Relaxed structures: R-3 MgTiO3(01-12) on Pnnm OsAs2(010)

3 cells of MgTiO3(01-12) on 5 of OsAs2(010), with [01-1-1] along [100]; the film is strained by +0.0% and −0.6% in the plane and +0.5% along its normal. The learned potential PET-MAD placed the film on the substrate, for up to three pairs of terminations. DFT then relaxed up to 6 Å on each side of the interface, with the rest of the substrate held and the rest of the film rigid, and the same atoms of each slab alone.

The interface (80 As, 30 Mg, 90 O, 40 Os and 30 Ti atoms), relaxed in r2SCAN+rVV10:
270
Lattice="0 5.4111 0 -15.1369 0 0 0 0 56" pbc="T T F"
As -12.111 4.473 6.816
As -9.084 4.473 6.816
As -6.056 4.473 6.816
As -3.029 4.473 6.816
As -0.001 4.473 6.816
Os -13.627 2.79 7.832
Os -10.599 2.79 7.832
Os -7.572 2.79 7.832
Os -4.545 2.79 7.832
Os -1.517 2.79 7.832
As -15.135 0.958 8.516
As -12.108 0.958 8.516
As -9.08 0.958 8.516
As -6.053 0.958 8.516
As -3.026 0.958 8.516
As -13.621 3.623 10.004
As -10.594 3.623 10.004
As -7.566 3.623 10.004
As -4.539 3.623 10.004
As -1.511 3.623 10.004
Os -12.109 0.006 10.812
Os -9.081 0.006 10.812
Os -6.054 0.006 10.812
Os -3.027 0.006 10.812
Os 0.001 0.006 10.812
As -13.622 1.75 11.647
As -10.595 1.75 11.647
As -7.567 1.75 11.647
As -4.54 1.75 11.647
As -1.513 1.75 11.647
As -12.11 4.488 13.07
As -9.082 4.488 13.07
As -6.055 4.488 13.07
As -3.027 4.488 13.07
As 0 4.488 13.07
Os -13.623 2.706 13.899
Os -10.596 2.706 13.899
Os -7.569 2.706 13.899
Os -4.541 2.706 13.899
Os -1.514 2.706 13.899
As -12.11 0.923 14.728
As -9.082 0.923 14.728
As -6.055 0.923 14.728
As -3.027 0.923 14.728
As 0 0.923 14.728
As -13.623 3.629 16.169
As -10.596 3.629 16.169
As -7.569 3.629 16.169
As -4.541 3.629 16.169
As -1.514 3.629 16.169
Os -12.11 0 16.998
Os -9.082 0 16.998
Os -6.055 0 16.998
Os -3.027 0 16.998
Os 0 0 16.998
As -13.623 1.782 17.826
As -10.596 1.782 17.826
As -7.569 1.782 17.826
As -4.541 1.782 17.826
As -1.514 1.782 17.826
As -12.11 4.488 19.267
As -9.082 4.488 19.267
As -6.055 4.488 19.267
As -3.027 4.488 19.267
As 0 4.488 19.267
Os -13.623 2.706 20.096
Os -10.596 2.706 20.096
Os -7.569 2.706 20.096
Os -4.541 2.706 20.096
Os -1.514 2.706 20.096
As -12.11 0.923 20.925
As -9.082 0.923 20.925
As -6.055 0.923 20.925
As -3.027 0.923 20.925
As 0 0.923 20.925
As -13.623 3.629 22.365
As -10.596 3.629 22.365
As -7.569 3.629 22.365
As -4.541 3.629 22.365
As -1.514 3.629 22.365
Os -12.11 0 23.194
Os -9.082 0 23.194
Os -6.055 0 23.194
Os -3.027 0 23.194
Os 0 0 23.194
As -13.623 1.782 24.023
As -10.596 1.782 24.023
As -7.569 1.782 24.023
As -4.541 1.782 24.023
As -1.514 1.782 24.023
As -6.055 4.459 25.426
As -12.116 4.478 25.475
As -9.089 4.482 25.456
As -3.022 4.492 25.467
As -0.001 4.478 25.457
Os -13.633 2.693 26.336
Os -10.594 2.72 26.294
Os -7.588 2.716 26.266
Os -4.533 2.714 26.266
Os -1.512 2.72 26.286
As -6.047 0.92 27.037
As -9.097 0.943 27.117
As -0.022 0.926 27.117
As -12.097 0.921 27.154
As -3.035 0.935 27.152
As -7.585 3.681 28.5
As -4.535 3.657 28.523
As -13.662 3.737 28.568
As -10.573 3.67 28.568
As -1.532 3.668 28.556
Os -6.071 0.031 29.185
Os -9.059 0.112 29.321
Os -12.114 0.029 29.38
Os -3.043 0.063 29.366
Os -0.02 0.07 29.351
As -13.644 1.757 30.098
As -7.445 1.829 30.105
As -10.612 1.841 30.245
As -4.663 1.82 30.175
As -1.532 1.819 30.194
O -12.482 4.58 31.693
O -2.766 4.561 31.667
O -13.5 1.972 31.939
O -7.643 4.634 32.082
Mg -14.329 0.071 32.349
Mg -4.311 0.152 32.538
O -8.588 2.019 32.471
O -3.408 1.954 32.456
Ti -7.014 2.977 32.501
Ti -11.909 3.055 32.544
Ti -2.007 3.108 32.469
Mg -9.352 0.189 32.574
O -5.856 1.47 33.225
O -0.764 1.47 33.157
O -0.315 4.042 33.172
O -10.94 1.49 33.273
O -10.395 4.047 33.309
O -5.348 4.01 33.256
Ti -14.614 2.541 33.986
Ti -4.416 2.581 34.014
Mg -6.855 5.334 34.045
Mg -1.759 0.014 34.102
Ti -9.401 2.6 34.096
Mg -11.869 5.406 34.122
O -12.821 3.39 34.193
O -2.666 3.482 34.3
O -13.732 0.704 34.421
O -7.721 3.377 34.411
O -3.627 0.637 34.532
O -8.699 0.639 34.551
O -0.034 2.488 35.726
O -10.122 2.441 35.834
O -5.024 2.463 35.8
O -11.089 5.176 35.943
O -6.03 5.2 35.925
O -0.953 5.208 35.918
Ti -14.418 0.548 36.184
Ti -9.389 0.542 36.236
Ti -4.355 0.553 36.209
Mg -11.937 3.256 36.165
Mg -6.859 3.26 36.224
Mg -1.878 3.289 36.186
O -13.465 4.548 36.909
O -12.925 1.691 37.013
O -2.797 1.696 37.044
O -8.413 4.555 36.981
O -3.356 4.563 36.968
O -7.864 1.69 37.055
Ti -11.918 0.29 37.78
Ti -6.872 0.29 37.78
Ti -1.827 0.29 37.78
Mg -14.438 2.991 37.779
Mg -9.392 2.991 37.779
Mg -4.347 2.991 37.779
O -10.248 1.062 38.069
O -5.202 1.062 38.069
O -0.157 1.062 38.069
O -11.233 3.78 38.183
O -6.188 3.78 38.183
O -1.142 3.78 38.183
O -12.595 0.157 39.517
O -7.549 0.157 39.517
O -2.503 0.157 39.517
O -13.584 2.874 39.631
O -8.539 2.874 39.631
O -3.493 2.874 39.631
Mg -14.438 0.943 39.922
Mg -9.393 0.943 39.922
Mg -4.347 0.943 39.922
Ti -11.913 3.645 39.919
Ti -6.868 3.645 39.919
Ti -1.822 3.645 39.919
O -10.932 2.238 40.661
O -5.887 2.238 40.661
O -0.841 2.238 40.661
O -10.377 4.787 40.748
O -5.332 4.787 40.748
O -0.286 4.787 40.748
Mg -11.915 0.67 41.488
Mg -6.87 0.67 41.488
Mg -1.824 0.67 41.488
Ti -14.441 3.38 41.49
Ti -9.395 3.38 41.49
Ti -4.349 3.38 41.49
O -12.771 4.151 41.778
O -7.725 4.151 41.778
O -2.679 4.151 41.778
O -13.756 1.458 41.893
O -8.71 1.458 41.893
O -3.665 1.458 41.893
O -15.117 3.247 43.226
O -10.072 3.247 43.226
O -5.026 3.247 43.226
O -11.061 0.552 43.34
O -6.016 0.552 43.34
O -0.97 0.552 43.34
Ti -14.436 1.324 43.629
Ti -9.391 1.324 43.629
Ti -4.345 1.324 43.629
Mg -11.915 4.032 43.632
Mg -6.87 4.032 43.632
Mg -1.824 4.032 43.632
O -12.899 2.468 44.445
O -7.853 2.468 44.445
O -2.808 2.468 44.445
O -13.455 5.327 44.37
O -8.41 5.327 44.37
O -3.364 5.327 44.37
Ti -11.924 1.07 45.194
Ti -6.879 1.07 45.194
Ti -1.833 1.07 45.194
Mg -14.432 3.748 45.177
Mg -9.386 3.748 45.177
Mg -4.34 3.748 45.177
O -10.238 1.822 45.487
O -5.192 1.822 45.487
O -0.147 1.822 45.487
O -11.201 4.562 45.628
O -6.155 4.562 45.628
O -1.11 4.562 45.628
O -12.626 0.958 46.891
O -7.58 0.958 46.891
O -2.534 0.958 46.891
O -13.595 3.705 47.017
O -8.549 3.705 47.017
O -3.503 3.705 47.017
Mg -14.5 1.629 47.368
Mg -9.454 1.629 47.368
Mg -4.409 1.629 47.368
Ti -11.809 4.459 47.383
Ti -6.763 4.459 47.383
Ti -1.717 4.459 47.383
O -10.971 2.983 48.117
O -5.925 2.983 48.117
O -0.879 2.983 48.117
O -10.453 0.127 48.268
O -5.408 0.127 48.268
O -0.362 0.127 48.268
Ti -14.247 3.987 48.742
Ti -9.201 3.987 48.742
Ti -4.156 3.987 48.742
Mg -12.042 1.429 48.839
Mg -6.996 1.429 48.839
Mg -1.95 1.429 48.839
O -12.825 4.994 49.14
O -7.779 4.994 49.14
O -2.733 4.994 49.14
O -13.728 2.357 49.274
O -8.683 2.357 49.274
O -3.637 2.357 49.274

The strained slab of R-3 MgTiO3(01-12) alone (30 Mg, 90 O and 30 Ti atoms), relaxed in r2SCAN+rVV10:
150
Lattice="0 5.4111 0 -15.1369 0 0 0 0 30.24" pbc="T T F"
O -12.631 4.757 6.55
O -7.585 4.757 6.549
O -2.54 4.757 6.55
O -13.559 2.114 6.675
O -8.513 2.114 6.675
O -3.468 2.114 6.675
Mg -14.331 0.266 6.972
Mg -9.285 0.266 6.972
Mg -4.24 0.266 6.972
Ti -12.135 3.116 7.078
Ti -7.089 3.116 7.078
Ti -2.044 3.116 7.078
O -10.884 1.569 7.548
O -5.838 1.569 7.548
O -0.793 1.569 7.548
O -10.36 4.129 7.712
O -5.315 4.128 7.711
O -0.269 4.128 7.712
Mg -11.875 0.07 8.449
Mg -6.83 0.07 8.449
Mg -1.784 0.07 8.449
Ti -14.574 2.649 8.432
Ti -9.528 2.649 8.432
Ti -4.483 2.648 8.432
O -12.786 3.398 8.806
O -7.74 3.398 8.806
O -2.694 3.398 8.806
O -13.742 0.736 8.928
O -8.696 0.736 8.928
O -3.65 0.736 8.928
O -10.132 2.542 10.189
O -5.086 2.542 10.189
O -0.041 2.542 10.189
O -11.095 5.286 10.332
O -6.05 5.286 10.332
O -1.004 5.286 10.332
Ti -14.451 0.621 10.625
Ti -9.406 0.621 10.625
Ti -4.36 0.621 10.625
Mg -11.947 3.35 10.646
Mg -6.902 3.35 10.646
Mg -1.856 3.35 10.646
O -13.479 4.633 11.375
O -8.433 4.633 11.375
O -3.388 4.633 11.375
O -12.934 1.771 11.465
O -7.888 1.771 11.465
O -2.843 1.771 11.465
Ti -11.938 0.372 12.194
Ti -6.892 0.372 12.194
Ti -1.847 0.372 12.194
Mg -14.458 3.074 12.193
Mg -9.412 3.074 12.193
Mg -4.367 3.074 12.193
O -10.268 1.144 12.483
O -5.222 1.144 12.483
O -0.177 1.144 12.483
O -11.254 3.862 12.597
O -6.208 3.862 12.597
O -1.162 3.862 12.597
O -12.615 0.239 13.931
O -7.569 0.239 13.931
O -2.523 0.239 13.931
O -13.604 2.956 14.045
O -8.559 2.956 14.045
O -3.513 2.956 14.045
Mg -14.458 1.025 14.336
Mg -9.413 1.025 14.336
Mg -4.367 1.025 14.336
Ti -11.934 3.728 14.334
Ti -6.888 3.728 14.334
Ti -1.842 3.728 14.334
O -10.953 2.32 15.075
O -5.907 2.32 15.075
O -0.861 2.32 15.075
O -10.397 4.87 15.163
O -5.352 4.87 15.163
O -0.306 4.87 15.163
Mg -11.935 0.752 15.902
Mg -6.89 0.752 15.902
Mg -1.844 0.752 15.902
Ti -14.461 3.462 15.904
Ti -9.415 3.462 15.904
Ti -4.37 3.462 15.904
O -12.791 4.233 16.193
O -7.745 4.233 16.193
O -2.699 4.233 16.193
O -13.776 1.54 16.307
O -8.731 1.54 16.307
O -3.685 1.54 16.307
O -10.092 3.329 17.64
O -5.046 3.329 17.64
O -0.001 3.329 17.64
O -11.081 0.634 17.755
O -6.036 0.634 17.755
O -0.99 0.634 17.755
Ti -14.456 1.406 18.043
Ti -9.411 1.406 18.043
Ti -4.365 1.406 18.043
Mg -11.935 4.115 18.046
Mg -6.89 4.115 18.046
Mg -1.844 4.115 18.046
O -13.476 5.409 18.785
O -8.43 5.409 18.785
O -3.384 5.409 18.785
O -12.919 2.551 18.859
O -7.873 2.551 18.859
O -2.828 2.551 18.859
Ti -11.944 1.152 19.608
Ti -6.899 1.152 19.608
Ti -1.853 1.152 19.608
Mg -14.452 3.83 19.591
Mg -9.406 3.83 19.591
Mg -4.36 3.83 19.591
O -10.258 1.905 19.901
O -5.213 1.905 19.901
O -0.167 1.905 19.901
O -11.221 4.644 20.042
O -6.175 4.644 20.042
O -1.13 4.644 20.042
O -12.646 1.04 21.305
O -7.6 1.04 21.305
O -2.554 1.04 21.305
O -13.615 3.788 21.432
O -8.569 3.788 21.432
O -3.523 3.788 21.432
Mg -14.52 1.712 21.783
Mg -9.474 1.712 21.783
Mg -4.429 1.712 21.783
Ti -11.829 4.542 21.797
Ti -6.783 4.542 21.797
Ti -1.737 4.542 21.797
O -10.991 3.065 22.532
O -5.945 3.065 22.532
O -0.9 3.065 22.532
O -10.473 0.209 22.682
O -5.428 0.209 22.682
O -0.382 0.209 22.682
Ti -14.267 4.069 23.156
Ti -9.222 4.069 23.156
Ti -4.176 4.069 23.156
Mg -12.062 1.511 23.254
Mg -7.016 1.511 23.254
Mg -1.971 1.511 23.254
O -12.845 5.076 23.554
O -7.799 5.076 23.554
O -2.754 5.076 23.554
O -13.748 2.439 23.688
O -8.703 2.439 23.688
O -3.657 2.439 23.688
